Relaxed surfaces of CdTiO3 (R-3)

Miller indices refer to the conventional cell with roughly a = 5.3 Å, c = 14.9 Å. A slab's termination, or an adsorbate's site, needn't be the most stable one. Unless it was free, the lattice is the bulk crystal's, which may come from another functional.

A (0001) slab with H2O added as an adsorbate (12 Cd, 2 H, 37 O and 12 Ti atoms), relaxed in r2SCAN+U with the first 18 atoms held:
63
Lattice="0 9.0999 0 -7.8807 4.5499 0 0 0 23.7217" pbc="T T F"
Cd -0.001 0.004 6.594
Cd -2.628 4.552 6.593
Cd -5.254 9.1 6.597
O -1.058 1.763 7.016
O -3.628 2.756 7.006
O -5.827 4.583 7.011
O -0.573 4.584 7.012
O -3.684 6.313 7.015
O -6.257 7.305 7.006
O -1 7.306 7.007
O -3.199 9.134 7.012
O -6.311 10.862 7.018
Ti -5.252 3.034 7.908
Ti -0.001 3.034 7.909
Ti -2.626 7.583 7.908
Ti -5.261 6.071 8.277
Ti -0.005 6.07 8.277
Ti -2.633 10.619 8.278
O -1.61 2.858 9.198
O -4.606 4.513 9.199
O -6.926 6.287 9.208
O -1.675 6.284 9.201
O -4.236 7.408 9.194
O -7.241 9.062 9.204
O -1.99 9.061 9.198
O -4.302 10.833 9.205
O -6.863 11.962 9.194
Cd -2.631 4.552 10.227
Cd -5.255 9.096 10.215
Cd -0.012 9.1 10.213
Cd -5.257 3.037 10.993
Cd -0.002 3.042 11.031
Cd -2.636 7.584 11.002
O -0.981 1.294 12.001
O -3.294 3.08 12.049
O -6.276 4.728 12.014
O -1.052 4.744 12.012
O -3.594 5.868 12.049
O -5.875 7.629 12.02
O -0.657 7.628 12.016
O -3.65 9.268 12.047
O -6.216 10.407 12.012
Ti -5.291 6.06 12.946
Ti -0.017 6.063 12.947
Ti -2.628 1.52 12.955
Ti -0.024 0.013 13.305
Ti -2.639 4.559 13.326
Ti -5.299 9.126 13.302
O -2.036 3.013 14.213
O -4.271 4.85 14.241
O -1.583 5.835 14.211
O -6.868 5.851 14.156
O -6.926 9.355 14.167
O -1.638 9.391 14.226
O -4.221 10.371 14.209
O -7.321 12.11 14.202
O -4.749 7.57 14.303
Cd -5.265 3.039 14.605
Cd -2.663 7.596 14.575
Cd -0.052 3.048 14.911
H -5.576 7.48 15.721
O -6.241 7.398 16.474
H -6.22 6.454 16.665

A (0001) slab with NH3 added as an adsorbate (12 Cd, 3 H, 1 N, 36 O and 12 Ti atoms), relaxed in r2SCAN+U with the first 18 atoms held:
64
Lattice="0 9.0999 0 -7.8807 4.5499 0 0 0 23.7217" pbc="T T F"
Cd -0.001 0.004 6.594
Cd -2.628 4.552 6.593
Cd -5.254 9.1 6.597
O -1.058 1.763 7.016
O -3.628 2.756 7.006
O -5.827 4.583 7.011
O -0.573 4.584 7.012
O -3.684 6.313 7.015
O -6.257 7.305 7.006
O -1 7.306 7.007
O -3.199 9.134 7.012
O -6.311 10.862 7.018
Ti -5.252 3.034 7.908
Ti -0.001 3.034 7.909
Ti -2.626 7.583 7.908
Ti -5.261 6.071 8.277
Ti -0.005 6.07 8.277
Ti -2.633 10.619 8.278
O -1.61 2.861 9.198
O -4.613 4.512 9.197
O -6.931 6.279 9.203
O -1.674 6.285 9.207
O -4.236 7.408 9.199
O -7.235 9.061 9.198
O -1.985 9.063 9.202
O -4.3 10.836 9.201
O -6.863 11.96 9.193
Cd -2.637 4.548 10.219
Cd -5.257 9.105 10.219
Cd -0.003 9.097 10.227
Cd -5.261 3.041 10.997
Cd -0.005 3.037 10.989
Cd -2.63 7.584 11.031
O -0.953 1.317 12.044
O -3.292 3.072 12.045
O -1.023 4.721 12.027
O -3.601 5.825 12.008
O -5.914 7.62 12.019
O -0.629 7.634 12.01
O -3.657 9.299 12.01
O -6.211 10.41 12.024
O -6.272 4.721 12.053
Ti -5.244 6.09 12.954
Ti -0.009 6.077 12.951
Ti -2.635 10.614 12.953
Ti -2.616 4.581 13.313
Ti -5.247 9.096 13.312
Ti -0.009 9.101 13.322
O -2.07 3.021 14.228
O -6.815 5.815 14.232
O -1.593 5.87 14.166
O -4.646 7.558 14.163
O -6.878 9.388 14.219
O -1.642 9.359 14.216
O -4.19 10.358 14.228
O -7.329 12.102 14.229
O -4.237 4.858 14.28
Cd -5.255 3.035 14.514
Cd -0.006 3.033 14.554
Cd -2.6 7.642 14.941
H -3.877 5.716 15.949
N -3.456 6.374 16.624
H -2.829 5.865 17.232
H -4.195 6.786 17.176

A (0001) slab (12 Cd, 36 O and 12 Ti atoms), relaxed in r2SCAN+U with the first 18 atoms held:
60
Lattice="0 9.0999 0 -7.8807 4.5499 0 0 0 23.7217" pbc="T T F"
Cd -0.001 0.004 6.594
Cd -2.628 4.552 6.593
Cd -5.254 9.1 6.597
O -1.058 1.763 7.016
O -3.628 2.756 7.006
O -5.827 4.583 7.011
O -0.573 4.584 7.012
O -3.684 6.313 7.015
O -6.257 7.305 7.006
O -1 7.306 7.007
O -3.199 9.134 7.012
O -6.311 10.862 7.018
Ti -5.252 3.034 7.908
Ti -0.001 3.034 7.909
Ti -2.626 7.583 7.908
Ti -5.261 6.071 8.277
Ti -0.005 6.07 8.277
Ti -2.633 10.619 8.278
O -1.61 2.86 9.196
O -4.61 4.513 9.198
O -6.929 6.282 9.203
O -1.675 6.284 9.204
O -4.238 7.411 9.195
O -7.239 9.062 9.2
O -1.985 9.062 9.199
O -4.302 10.832 9.203
O -6.863 11.959 9.197
Cd -2.631 4.55 10.224
Cd -5.261 9.1 10.225
Cd -0.006 9.098 10.225
Cd -5.258 3.036 11.004
Cd -0.005 3.036 11.005
Cd -2.633 7.588 11.004
O -0.963 1.302 12.022
O -3.28 3.073 12.028
O -6.282 4.725 12.03
O -1.028 4.725 12.033
O -3.589 5.853 12.023
O -5.907 7.624 12.028
O -0.655 7.622 12.03
O -3.656 9.275 12.032
O -6.217 10.402 12.025
Ti -5.258 6.066 12.949
Ti -2.633 10.616 12.949
Ti -0.004 6.066 12.953
Ti -2.637 4.553 13.32
Ti -5.267 9.102 13.322
Ti -0.01 9.102 13.319
O -2.067 3.002 14.216
O -4.264 4.831 14.219
O -6.833 5.824 14.209
O -1.581 5.824 14.213
O -4.691 7.551 14.215
O -6.892 9.377 14.222
O -1.634 9.382 14.22
O -4.207 10.373 14.212
O -7.317 12.101 14.215
Cd -0.013 3.03 14.636
Cd -2.636 7.587 14.632
Cd -5.262 12.135 14.635
